Relaxed structures: F-43m AlP(111)A on P21 Te2O5(100)

8 cells of AlP(111)A on 3 of Te2O5(100), with [10-1] along [001]; the film is strained by +4.9% and +2.3% in the plane and −1.5% along its normal. The learned potential PET-MAD placed the film on the substrate, for up to three pairs of terminations. DFT then relaxed up to 6 Å on each side of the interface, with the rest of the substrate held and the rest of the film rigid, and the same atoms of each slab alone.

The strained slab of F-43m AlP(111)A alone (56 Al and 56 P atoms), relaxed in r2SCAN+rVV10:
112
Lattice="0 7.9026 0 -14.0423 0 0 0 0 33.6" pbc="T T F"
Al -11.939 1.739 7.016
Al -4.917 2.009 7.017
Al -1.666 3.849 7.012
Al -4.917 5.69 7.016
Al -11.938 5.96 7.017
Al -8.687 7.802 7.011
P -2.61 1.729 7.058
P -9.633 2.02 7.057
P -13.213 3.849 7.112
P -6.316 3.85 7.051
P -9.632 5.681 7.057
P -2.611 5.97 7.058
P -13.338 7.8 7.051
P -6.192 7.801 7.112
Al -9.713 1.881 9.435
Al -2.692 1.869 9.436
Al -6.209 3.851 9.433
Al -9.714 5.821 9.435
Al -2.692 5.832 9.436
Al -13.231 7.801 9.433
Al -13.226 3.851 9.536
Al -6.206 7.802 9.536
P -7.395 1.881 10.22
P -0.373 1.869 10.22
P -10.897 3.851 10.222
P -3.88 3.85 10.234
P -7.396 5.82 10.22
P -0.374 5.832 10.22
P -10.901 7.803 10.234
P -3.878 7.802 10.222
Al -7.405 1.875 12.595
Al -0.384 1.875 12.595
Al -10.915 3.851 12.595
Al -3.894 3.851 12.595
Al -7.405 5.827 12.595
Al -0.384 5.827 12.595
Al -10.915 7.803 12.595
Al -3.894 7.803 12.595
P -12.098 1.876 13.331
P -5.077 1.876 13.331
P -8.587 3.852 13.331
P -1.566 3.852 13.331
P -12.098 5.827 13.331
P -5.077 5.827 13.331
P -8.587 7.803 13.331
P -1.566 7.803 13.331
Al -12.086 1.875 15.702
Al -5.064 1.875 15.702
Al -8.575 3.851 15.702
Al -1.554 3.851 15.702
Al -12.086 5.827 15.702
Al -5.064 5.827 15.702
Al -8.575 7.803 15.702
Al -1.554 7.803 15.702
P -9.757 1.876 16.439
P -2.736 1.876 16.439
P -13.268 3.852 16.439
P -6.247 3.852 16.439
P -9.757 5.827 16.439
P -2.736 5.827 16.439
P -13.268 7.803 16.439
P -6.247 7.803 16.439
Al -9.745 1.875 18.809
Al -2.724 1.875 18.809
Al -13.256 3.851 18.809
Al -6.235 3.851 18.809
Al -9.745 5.827 18.809
Al -2.724 5.827 18.809
Al -13.256 7.803 18.809
Al -6.235 7.803 18.809
P -7.417 1.876 19.546
P -0.396 1.876 19.546
P -10.927 3.852 19.546
P -3.906 3.852 19.546
P -7.417 5.827 19.546
P -0.396 5.827 19.546
P -10.927 7.803 19.546
P -3.906 7.803 19.546
Al -7.405 1.875 21.917
Al -0.384 1.875 21.917
Al -10.915 3.851 21.917
Al -3.894 3.851 21.917
Al -7.405 5.827 21.917
Al -0.384 5.827 21.917
Al -10.915 7.803 21.917
Al -3.894 7.803 21.917
P -12.087 1.873 22.567
P -8.585 3.823 22.579
P -1.562 3.875 22.567
P -5.066 5.824 22.567
P -8.584 7.826 22.567
P -1.564 7.774 22.579
P -5.082 1.857 22.787
P -12.104 5.808 22.787
Al -8.742 0.058 24.9
Al -11.974 1.894 24.935
Al -8.722 3.693 24.949
Al -1.721 4.009 24.9
Al -4.953 5.845 24.935
Al -1.701 7.644 24.949
Al -5.145 1.917 25.255
Al -12.166 5.868 25.255
P -2.663 1.886 25.719
P -13.376 3.773 25.703
P -9.684 5.838 25.719
P -6.355 7.724 25.703
P -13.375 0.035 25.812
P -6.354 3.987 25.812
P -9.824 1.87 25.906
P -2.803 5.821 25.906
Al -0.508 1.949 26.586
Al -7.53 5.9 26.586
